Relaxed structures from a DFT study of these cases:
- O in place of one Si atom in the top plane of the Ni/Si-terminated NiSi(111) surface; axes b < a < c
- O in place of one Si atom 0.3 Å below the Ni/Si-terminated NiSi(111) surface; axes b < a < c
- O in place of one Si atom 2.5 Å below the Ni/Si-terminated NiSi(111) surface; axes b < a < c
- O in place of one Si atom 4.9 Å below the Ni/Si-terminated NiSi(111) surface; axes b < a < c

They can include metastable forms, forms that only their symmetry keeps from distorting, and reference structures, such as a clean host or a free molecule. Many lattices were held, and may come from another functional. Learned potentials proposed many of the starting structures, and made any amorphous part.

A slab (36 Ni, 1 O and 39 Si atoms), relaxed in rev-vdW-DF2 with the first 26 atoms held:
76
Lattice="10.154 0 0 -0.47 7.5943 0 0 0 24.3" pbc="T T F"
Si 8.977 0.833 5.5
Si 3.665 4.63 5.5
Ni 1.128 0.699 5.714
Ni 5.97 4.496 5.714
Si 5.958 2.223 5.849
Si 0.646 6.02 5.849
Si 3.379 1.497 5.925
Si 8.221 5.294 5.925
Ni 8.209 3.022 6.06
Ni 2.897 6.819 6.06
Si 0.36 2.887 6.274
Si 5.202 6.684 6.274
Ni 7.278 0.711 7.01
Ni 1.966 4.508 7.01
Ni 4.285 3.147 7.279
Ni 9.127 6.944 7.279
Si 1.049 0.97 8.015
Si 5.891 4.768 8.015
Ni 3.354 0.836 8.229
Ni 8.196 4.633 8.229
Si 5.605 1.635 8.44
Si 8.184 2.361 8.365
Si 0.293 5.432 8.44
Si 2.872 6.158 8.365
Ni 0.281 3.159 8.575
Ni 5.123 6.956 8.575
Si 2.586 3.02 8.776
Si 7.428 6.819 8.769
Ni 9.51 0.857 9.557
Ni 4.184 4.658 9.553
Ni 6.505 3.3 9.787
Ni 1.188 7.086 9.804
Si 3.256 1.115 10.533
Si 8.084 4.938 10.523
Ni 5.578 0.999 10.751
Ni 0.252 4.804 10.754
Si 7.824 1.79 10.942
Si 0.233 2.538 10.874
Si 5.038 6.329 10.9
Si 2.485 5.57 11.014
Ni 2.486 3.304 11.094
Ni 7.31 7.101 11.084
Si 4.799 3.164 11.277
Si 9.628 6.961 11.315
Ni 1.523 1 12.013
Ni 6.372 4.824 12.034
Ni 8.7 3.475 12.287
Ni 3.342 7.242 12.333
Si 5.429 1.267 13.072
Si 0.163 5.107 13.088
Ni 7.734 1.154 13.206
Si 9.974 1.917 13.416
Si 2.409 2.646 13.383
Ni 2.464 4.951 13.423
Si 7.256 6.475 13.407
Ni 4.656 3.455 13.519
Si 4.687 5.761 13.474
Ni 9.502 7.252 13.599
Si 6.979 3.348 13.794
Si 1.651 7.148 13.883
Ni 3.696 1.151 14.539
Ni 8.587 5.01 14.581
Ni 0.691 3.579 14.754
Ni 5.612 7.388 14.801
Si 7.562 1.391 15.594
Ni 4.722 4.933 15.585
Ni 9.902 1.393 15.66
Si 4.767 2.671 15.813
Si 2.478 4.652 15.837
Si 2.005 2.001 15.909
Ni 6.822 3.609 16.02
Si 9.104 6.824 15.986
Si 6.804 5.909 16.057
Ni 1.158 7.348 16.087
Si 9.046 3.4 16.236
O 1.923 5.815 16.813

A slab (36 Ni, 1 O and 39 Si atoms), relaxed in rev-vdW-DF2 with the first 26 atoms held:
76
Lattice="10.154 0 0 -0.47 7.5943 0 0 0 24.3" pbc="T T F"
Si 8.977 0.833 5.5
Si 3.665 4.63 5.5
Ni 1.128 0.699 5.714
Ni 5.97 4.496 5.714
Si 5.958 2.223 5.849
Si 0.646 6.02 5.849
Si 3.379 1.497 5.925
Si 8.221 5.294 5.925
Ni 8.209 3.022 6.06
Ni 2.897 6.819 6.06
Si 0.36 2.887 6.274
Si 5.202 6.684 6.274
Ni 7.278 0.711 7.01
Ni 1.966 4.508 7.01
Ni 4.285 3.147 7.279
Ni 9.127 6.944 7.279
Si 1.049 0.97 8.015
Si 5.891 4.768 8.015
Ni 3.354 0.836 8.229
Ni 8.196 4.633 8.229
Si 5.605 1.635 8.44
Si 8.184 2.361 8.365
Si 0.293 5.432 8.44
Si 2.872 6.158 8.365
Ni 0.281 3.159 8.575
Ni 5.123 6.956 8.575
Si 2.586 3.017 8.769
Si 7.426 6.822 8.77
Ni 9.509 0.856 9.555
Ni 4.188 4.659 9.557
Ni 6.493 3.302 9.793
Ni 1.187 7.09 9.798
Si 3.249 1.114 10.537
Si 8.076 4.946 10.52
Ni 0.249 4.806 10.742
Ni 5.562 0.999 10.753
Si 7.814 1.785 10.931
Si 0.226 2.534 10.878
Si 5.046 6.326 10.915
Si 2.496 5.578 10.993
Ni 2.47 3.3 11.075
Ni 7.308 7.106 11.084
Si 4.786 3.178 11.299
Si 9.631 6.974 11.312
Ni 1.533 1.015 12.03
Ni 6.367 4.83 12.041
Ni 8.687 3.471 12.259
Ni 3.382 7.235 12.346
Si 5.418 1.3 13.066
Si 0.128 5.098 13.059
Ni 7.746 1.18 13.207
Ni 2.433 4.954 13.297
Si 9.989 1.948 13.437
Si 2.41 2.697 13.392
Si 7.21 6.51 13.401
Ni 4.655 3.463 13.563
Si 4.657 5.716 13.613
Ni 9.492 7.265 13.587
Si 6.982 3.353 13.772
Si 1.666 7.115 13.839
Ni 8.548 5.022 14.526
Ni 3.667 1.174 14.554
Ni 0.707 3.633 14.822
Ni 5.564 7.461 14.793
Si 7.514 1.423 15.59
Ni 9.81 1.395 15.657
Si 1.924 2.019 15.831
Si 4.935 2.552 15.798
Ni 4.682 4.858 15.799
Si 1.832 5.297 15.858
Ni 1.117 7.424 15.948
Ni 6.858 3.665 15.985
Si 6.751 5.931 15.994
Si 9.157 6.769 15.979
Si 9.05 3.433 16.227
O 3.119 5.136 16.811

A slab (36 Ni, 1 O and 39 Si atoms), relaxed in rev-vdW-DF2 with the first 26 atoms held:
76
Lattice="10.154 0 0 -0.47 7.5943 0 0 0 24.3" pbc="T T F"
Si 8.977 0.833 5.5
Si 3.665 4.63 5.5
Ni 1.128 0.699 5.714
Ni 5.97 4.496 5.714
Si 5.958 2.223 5.849
Si 0.646 6.02 5.849
Si 3.379 1.497 5.925
Si 8.221 5.294 5.925
Ni 8.209 3.022 6.06
Ni 2.897 6.819 6.06
Si 0.36 2.887 6.274
Si 5.202 6.684 6.274
Ni 7.278 0.711 7.01
Ni 1.966 4.508 7.01
Ni 4.285 3.147 7.279
Ni 9.127 6.944 7.279
Si 1.049 0.97 8.015
Si 5.891 4.768 8.015
Ni 3.354 0.836 8.229
Ni 8.196 4.633 8.229
Si 5.605 1.635 8.44
Si 8.184 2.361 8.365
Si 0.293 5.432 8.44
Si 2.872 6.158 8.365
Ni 0.281 3.159 8.575
Ni 5.123 6.956 8.575
Si 2.582 3.019 8.765
Si 7.43 6.818 8.781
Ni 4.189 4.655 9.537
Ni 9.5 0.855 9.568
Ni 6.517 3.296 9.805
Ni 1.167 7.094 9.798
Si 3.231 1.133 10.522
Si 8.102 4.927 10.54
Ni 5.552 1.002 10.708
Ni 0.259 4.804 10.794
Si 0.214 2.532 10.897
Si 2.509 5.595 10.93
Si 5.069 6.33 10.87
Si 7.795 1.757 11
Ni 2.467 3.307 11.072
Ni 7.313 7.095 11.106
Si 4.783 3.178 11.273
Si 9.627 6.975 11.344
Ni 1.536 1.022 12.039
Ni 6.377 4.815 12.038
Ni 8.665 3.432 12.309
Ni 3.388 7.265 12.298
Si 5.466 1.349 12.992
Si 0.05 5.098 13.132
Ni 2.375 4.935 13.169
Ni 7.767 1.161 13.401
Si 2.358 2.691 13.426
Si 4.619 5.678 13.397
Si 7.263 6.471 13.441
Si 10.012 1.927 13.469
Ni 4.638 3.462 13.551
Ni 9.492 7.239 13.626
Si 6.945 3.362 13.818
Si 1.64 7.111 13.788
Ni 3.739 1.223 14.481
Ni 5.379 7.405 14.612
Ni 8.493 4.944 14.659
Ni 0.708 3.657 14.855
Ni 9.924 1.283 15.625
Si 2.257 5.155 15.596
Ni 4.613 5.172 15.677
Si 7.472 1.284 15.768
Si 4.496 2.925 15.921
Si 6.775 5.991 15.925
Ni 1.405 7.39 15.944
Si 2.036 2.064 15.997
Si 8.986 3.252 16.14
Ni 6.724 3.608 16.055
Si 3.623 7.184 16.143
O 7.208 7.448 16.724

A slab (36 Ni, 1 O and 39 Si atoms), relaxed in rev-vdW-DF2 with the first 26 atoms held:
76
Lattice="10.154 0 0 -0.47 7.5943 0 0 0 24.3" pbc="T T F"
Si 8.977 0.833 5.5
Si 3.665 4.63 5.5
Ni 1.128 0.699 5.714
Ni 5.97 4.496 5.714
Si 5.958 2.223 5.849
Si 0.646 6.02 5.849
Si 3.379 1.497 5.925
Si 8.221 5.294 5.925
Ni 8.209 3.022 6.06
Ni 2.897 6.819 6.06
Si 0.36 2.887 6.274
Si 5.202 6.684 6.274
Ni 7.278 0.711 7.01
Ni 1.966 4.508 7.01
Ni 4.285 3.147 7.279
Ni 9.127 6.944 7.279
Si 1.049 0.97 8.015
Si 5.891 4.768 8.015
Ni 3.354 0.836 8.229
Ni 8.196 4.633 8.229
Si 5.605 1.635 8.44
Si 8.184 2.361 8.365
Si 0.293 5.432 8.44
Si 2.872 6.158 8.365
Ni 0.281 3.159 8.575
Ni 5.123 6.956 8.575
Si 2.578 3.002 8.746
Si 7.428 6.818 8.782
Ni 4.191 4.645 9.52
Ni 9.496 0.853 9.573
Ni 6.486 3.298 9.807
Ni 1.149 7.085 9.815
Si 3.194 1.135 10.534
Si 8.092 4.939 10.533
Ni 5.536 1.014 10.736
Si 2.501 5.57 10.845
Si 7.782 1.77 10.948
Si 0.163 2.543 10.9
Ni 0.263 4.81 10.873
Si 5.041 6.337 10.864
Ni 2.424 3.283 11.019
Ni 7.291 7.093 11.109
Si 4.736 3.177 11.289
Si 9.606 6.946 11.379
Ni 1.426 1.005 12
Ni 6.321 4.808 12.01
Ni 3.337 7.228 12.191
Ni 8.614 3.454 12.291
Ni 2.44 4.835 12.96
Si 5.249 1.274 13.056
Ni 7.542 1.147 13.206
Si 0.029 5.194 13.237
Si 9.86 1.851 13.418
Si 2.199 2.646 13.378
Si 4.541 5.69 13.396
Si 6.99 6.478 13.435
Ni 4.515 3.435 13.576
Ni 9.128 7.242 13.603
Si 6.825 3.284 13.734
O 1.37 6.065 14.1
Ni 3.512 1.188 14.51
Ni 8.316 4.947 14.527
Ni 5.242 7.362 14.825
Ni 0.343 3.5 14.884
Si 1.914 5.035 15.493
Ni 9.531 1.317 15.645
Si 7.176 1.361 15.604
Ni 4.264 5.13 15.633
Ni 0.997 7.393 15.557
Si 1.723 1.987 15.857
Si 4.177 2.892 15.912
Ni 6.353 3.594 15.898
Si 8.9 6.723 15.944
Si 6.566 5.855 15.998
Si 3.244 7.116 16.055
Si 8.594 3.318 16.225

A slab (36 Ni, 1 O and 39 Si atoms), relaxed in rev-vdW-DF2 with the first 26 atoms held:
76
Lattice="10.154 0 0 -0.47 7.5943 0 0 0 24.3" pbc="T T F"
Si 8.977 0.833 5.5
Si 3.665 4.63 5.5
Ni 1.128 0.699 5.714
Ni 5.97 4.496 5.714
Si 5.958 2.223 5.849
Si 0.646 6.02 5.849
Si 3.379 1.497 5.925
Si 8.221 5.294 5.925
Ni 8.209 3.022 6.06
Ni 2.897 6.819 6.06
Si 0.36 2.887 6.274
Si 5.202 6.684 6.274
Ni 7.278 0.711 7.01
Ni 1.966 4.508 7.01
Ni 4.285 3.147 7.279
Ni 9.127 6.944 7.279
Si 1.049 0.97 8.015
Si 5.891 4.768 8.015
Ni 3.354 0.836 8.229
Ni 8.196 4.633 8.229
Si 5.605 1.635 8.44
Si 8.184 2.361 8.365
Si 0.293 5.432 8.44
Si 2.872 6.158 8.365
Ni 0.281 3.159 8.575
Ni 5.123 6.956 8.575
Si 2.585 3.014 8.771
Si 7.425 6.818 8.764
Ni 9.499 0.861 9.547
Ni 4.188 4.655 9.547
Ni 6.494 3.3 9.802
Ni 1.177 7.074 9.815
Si 3.232 1.11 10.542
Si 8.082 4.939 10.515
Ni 5.556 1.013 10.736
Ni 0.256 4.827 10.81
Si 7.806 1.782 10.95
Si 0.208 2.549 10.871
Si 5.025 6.335 10.896
Si 2.512 5.567 10.977
Ni 2.466 3.301 11.07
Ni 7.273 7.101 11.075
Si 4.776 3.167 11.302
Si 9.571 6.969 11.293
Ni 1.451 0.997 11.963
Ni 6.359 4.81 12.022
Ni 8.687 3.474 12.257
Ni 3.379 7.232 12.297
Si 5.431 1.259 13.065
Si 0.185 5.148 13.147
Ni 7.727 1.126 13.226
Si 2.431 2.552 13.341
Ni 2.494 4.812 13.3
Si 9.989 1.926 13.41
Si 7.198 6.448 13.413
Si 4.663 5.712 13.453
Ni 4.681 3.44 13.593
O 1.202 6.502 13.629
Ni 9.365 7.271 13.587
Si 6.984 3.3 13.763
Ni 8.551 4.952 14.532
Ni 3.773 1.211 14.611
Ni 0.667 3.56 14.825
Ni 5.526 7.361 14.848
Ni 1.255 7.228 15.546
Ni 9.848 1.325 15.633
Si 7.473 1.367 15.622
Si 2.338 4.833 15.734
Ni 4.646 5.088 15.717
Si 1.941 1.898 15.796
Si 4.557 2.862 15.948
Si 3.47 6.988 15.916
Ni 6.713 3.595 15.962
Si 6.868 5.872 16.025
Si 9.17 6.722 15.962
Si 8.942 3.329 16.212

A slab (36 Ni, 1 O and 39 Si atoms), relaxed in rev-vdW-DF2 with the first 26 atoms held:
76
Lattice="10.154 0 0 -0.47 7.5943 0 0 0 24.3" pbc="T T F"
Si 8.977 0.833 5.5
Si 3.665 4.63 5.5
Ni 1.128 0.699 5.714
Ni 5.97 4.496 5.714
Si 5.958 2.223 5.849
Si 0.646 6.02 5.849
Si 3.379 1.497 5.925
Si 8.221 5.294 5.925
Ni 8.209 3.022 6.06
Ni 2.897 6.819 6.06
Si 0.36 2.887 6.274
Si 5.202 6.684 6.274
Ni 7.278 0.711 7.01
Ni 1.966 4.508 7.01
Ni 4.285 3.147 7.279
Ni 9.127 6.944 7.279
Si 1.049 0.97 8.015
Si 5.891 4.768 8.015
Ni 3.354 0.836 8.229
Ni 8.196 4.633 8.229
Si 5.605 1.635 8.44
Si 8.184 2.361 8.365
Si 0.293 5.432 8.44
Si 2.872 6.158 8.365
Ni 0.281 3.159 8.575
Ni 5.123 6.956 8.575
Si 2.59 3.018 8.778
Si 7.431 6.828 8.774
Ni 9.507 0.857 9.562
Ni 4.183 4.669 9.557
Ni 6.514 3.302 9.784
Ni 1.192 7.079 9.813
Si 8.107 4.946 10.511
Si 3.256 1.092 10.554
Ni 5.578 1.002 10.731
Ni 0.25 4.807 10.737
Si 0.238 2.547 10.86
Si 5.025 6.348 10.88
Si 7.824 1.802 10.982
Ni 2.486 3.317 11.079
Si 2.459 5.582 11.082
Ni 7.315 7.115 11.092
Si 4.792 3.149 11.258
Si 9.635 6.962 11.343
Ni 1.497 0.995 11.977
Ni 6.386 4.803 11.974
Ni 8.739 3.501 12.305
Ni 3.331 7.22 12.407
Si 5.383 1.275 13.051
Si 0.209 5.241 13.096
Ni 7.7 1.164 13.264
Si 9.99 1.868 13.327
Si 2.364 2.621 13.339
Si 4.723 5.65 13.319
Si 7.181 6.487 13.397
Ni 4.632 3.397 13.517
Ni 2.483 4.92 13.492
Ni 9.395 7.236 13.611
Si 6.956 3.346 13.755
Ni 8.512 5.018 14.536
Ni 3.602 1.194 14.591
Ni 0.522 3.606 14.657
Ni 5.354 7.347 14.778
Si 3.031 6.646 15.107
Ni 9.624 1.396 15.517
Ni 4.554 4.963 15.511
Si 7.29 1.403 15.609
Si 1.723 1.932 15.771
Ni 0.871 7.363 15.766
Si 4.662 2.702 15.854
Si 2.342 4.372 15.881
Ni 6.673 3.658 15.968
Si 6.654 5.913 16.001
Si 8.862 6.849 15.952
Si 8.889 3.401 16.162
O 2.028 5.964 16.493

A slab (36 Ni, 1 O and 39 Si atoms), relaxed in rev-vdW-DF2 with the first 26 atoms held:
76
Lattice="10.154 0 0 -0.47 7.5943 0 0 0 24.3" pbc="T T F"
Si 8.977 0.833 5.5
Si 3.665 4.63 5.5
Ni 1.128 0.699 5.714
Ni 5.97 4.496 5.714
Si 5.958 2.223 5.849
Si 0.646 6.02 5.849
Si 3.379 1.497 5.925
Si 8.221 5.294 5.925
Ni 8.209 3.022 6.06
Ni 2.897 6.819 6.06
Si 0.36 2.887 6.274
Si 5.202 6.684 6.274
Ni 7.278 0.711 7.01
Ni 1.966 4.508 7.01
Ni 4.285 3.147 7.279
Ni 9.127 6.944 7.279
Si 1.049 0.97 8.015
Si 5.891 4.768 8.015
Ni 3.354 0.836 8.229
Ni 8.196 4.633 8.229
Si 5.605 1.635 8.44
Si 8.184 2.361 8.365
Si 0.293 5.432 8.44
Si 2.872 6.158 8.365
Ni 0.281 3.159 8.575
Ni 5.123 6.956 8.575
Si 2.571 3.01 8.748
Si 7.419 6.793 8.807
Ni 9.435 0.821 9.477
Ni 4.174 4.637 9.536
Ni 1.173 7.072 9.742
Ni 6.482 3.289 9.822
Si 3.095 1.136 10.513
Ni 0.266 4.635 10.645
Si 8.044 5.066 10.622
Ni 5.399 1.009 10.714
Si 7.736 1.68 10.887
Si 0.098 2.406 10.874
Si 2.413 5.525 10.861
Si 4.883 6.334 10.9
Ni 2.367 3.272 11.047
Ni 7.01 7.081 11.096
Si 4.682 3.15 11.278
O 9.316 6.079 11.446
Ni 6.206 4.804 12.035
Ni 1.404 0.998 12.053
Ni 8.471 3.376 12.224
Ni 3.132 7.215 12.235
Si -0.244 5.203 12.923
Si 5.19 1.245 13.037
Ni 2.079 4.927 13.102
Ni 7.498 1.118 13.191
Si 9.771 1.879 13.412
Si 2.153 2.687 13.366
Si 6.944 6.49 13.418
Ni 4.426 3.46 13.549
Si 4.377 5.72 13.472
Si 6.744 3.262 13.723
Si 1.361 7.069 13.736
Ni 9.183 7.262 13.742
Ni 3.446 1.15 14.478
Ni 8.269 4.951 14.467
Ni 0.441 3.604 14.75
Ni 5.285 7.394 14.856
Si 1.976 5.163 15.521
Si 7.282 1.38 15.599
Ni 9.658 1.406 15.718
Ni 4.351 5.154 15.699
Si 1.783 2.097 15.947
Si 4.202 2.906 15.896
Ni 6.419 3.596 15.905
Ni 1.089 7.389 15.932
Si 6.639 5.878 16
Si 9 6.74 15.99
Si 8.694 3.398 16.161
Si 3.35 7.153 16.206

A slab (36 Ni, 1 O and 39 Si atoms), relaxed in rev-vdW-DF2 with the first 26 atoms held:
76
Lattice="10.154 0 0 -0.47 7.5943 0 0 0 24.3" pbc="T T F"
Si 8.977 0.833 5.5
Si 3.665 4.63 5.5
Ni 1.128 0.699 5.714
Ni 5.97 4.496 5.714
Si 5.958 2.223 5.849
Si 0.646 6.02 5.849
Si 3.379 1.497 5.925
Si 8.221 5.294 5.925
Ni 8.209 3.022 6.06
Ni 2.897 6.819 6.06
Si 0.36 2.887 6.274
Si 5.202 6.684 6.274
Ni 7.278 0.711 7.01
Ni 1.966 4.508 7.01
Ni 4.285 3.147 7.279
Ni 9.127 6.944 7.279
Si 1.049 0.97 8.015
Si 5.891 4.768 8.015
Ni 3.354 0.836 8.229
Ni 8.196 4.633 8.229
Si 5.605 1.635 8.44
Si 8.184 2.361 8.365
Si 0.293 5.432 8.44
Si 2.872 6.158 8.365
Ni 0.281 3.159 8.575
Ni 5.123 6.956 8.575
Si 2.585 3.025 8.803
Si 7.418 6.791 8.78
Ni 9.363 0.832 9.424
Ni 4.199 4.657 9.563
Ni 6.55 3.327 9.796
Ni 1.22 7.076 9.807
Si 8.245 5.017 10.54
Si 3.353 1.135 10.57
Ni 5.629 1.01 10.747
Ni 0.349 4.722 10.736
O 0.498 0.661 10.919
Si 7.843 1.785 10.931
Si 0.379 2.417 10.874
Si 5.138 6.306 10.881
Si 2.522 5.587 10.989
Ni 2.57 3.288 11.122
Ni 7.315 7.088 11.077
Si 4.882 3.199 11.336
Ni 6.517 4.805 12.032
Ni 8.881 3.405 12.227
Ni 1.818 1.095 12.339
Ni 3.521 7.238 12.303
Si 0.285 5.151 12.996
Si 5.596 1.286 13.069
Ni 7.918 1.141 13.186
Ni 2.608 4.98 13.296
Si 7.449 6.482 13.357
Si 2.595 2.768 13.527
Si 4.86 5.765 13.489
Si -0.034 1.978 13.609
Ni 4.864 3.487 13.628
Si 7.18 3.31 13.747
Ni 9.647 7.275 13.664
Si 1.812 7.09 13.876
Ni 8.757 4.974 14.516
Ni 3.904 1.19 14.571
Ni 0.894 3.673 14.919
Ni 5.77 7.417 14.859
Si 7.767 1.396 15.602
Si 2.41 5.222 15.71
Ni 4.803 5.194 15.723
Ni -0.023 1.417 15.843
Ni 6.863 3.613 15.937
Si 9.528 6.74 15.943
Si 4.64 2.956 15.977
Si 7.106 5.9 15.979
Si 2.258 2.147 16.093
Ni 1.583 7.44 16.078
Si 3.858 7.197 16.236
Si 9.123 3.423 16.269
